Orthorhombic Hf3P2Se2S from first principles

This crystal was built from Hf3P2S3 (P-62m; itself a randomly generated crystal) by replacing 66.7% of the S by Se in an ordered pattern.

How was it computed?
The geometry is from PBE (GPAW, 400 eV cutoff) under symmetry constraints. Values from the machine-learned potential PET-OMat-S follow a separate relaxation.

Computing times, on virtual CPUs of a shared server
Method | k-points | One run
PBE (GPAW) | 6×6×10 | 3.1 min on 2 CPUs
PET-OMat-S | n/a | under 1 s on 1 CPU
One run is the wall time to compute the 8-atom cell from scratch, at fixed geometry with those k-points, plus any analysis of its bands, orbitals and charges, which differs between methods.

A machine-learned potential finds that this structure, once disturbed, distorts and gains at least 157 meV per atom. The density of states is a broadened average over interpolated bands, and can be 20% or more from the value at the Fermi level itself. The formation energy's elemental references include orthorhombic P and the S8 molecule.

Where are the atoms?
data_Hf3P2Se2S
_symmetry_space_group_name_H-M 'Amm2'
_symmetry_Int_Tables_number 38
_cell_length_a 3.543
_cell_length_b 12.595
_cell_length_c 7.329
_cell_angle_alpha 90
_cell_angle_beta 90
_cell_angle_gamma 90
loop_
_atom_site_label
_atom_site_fract_x
_atom_site_fract_y
_atom_site_fract_z
P1 0 0.3324 0.0009
Se1 0.5 0.3775 0.3759
S1 0.5 0 0.2493
Hf1 0.5 0.1975 0.2061
Hf2 0.5 0 0.5849

What is known of its stability?
At 0 K, PET-OMat-S finds a vibration that is very soft or unstable.

What does the calculation predict?
Formation energy (eV/atom): PBE gives −0.977, PET-OMat-S gives −0.965
Volume per atom (Å³): PBE gives 20.44, PET-OMat-S gives 20.50
Density of states within 0.4 eV of E_F (states/eV per atom): PBE gives 0.23

It has no band gap in PBE, and the states at the Fermi level are mainly Hf d, Se p and P p.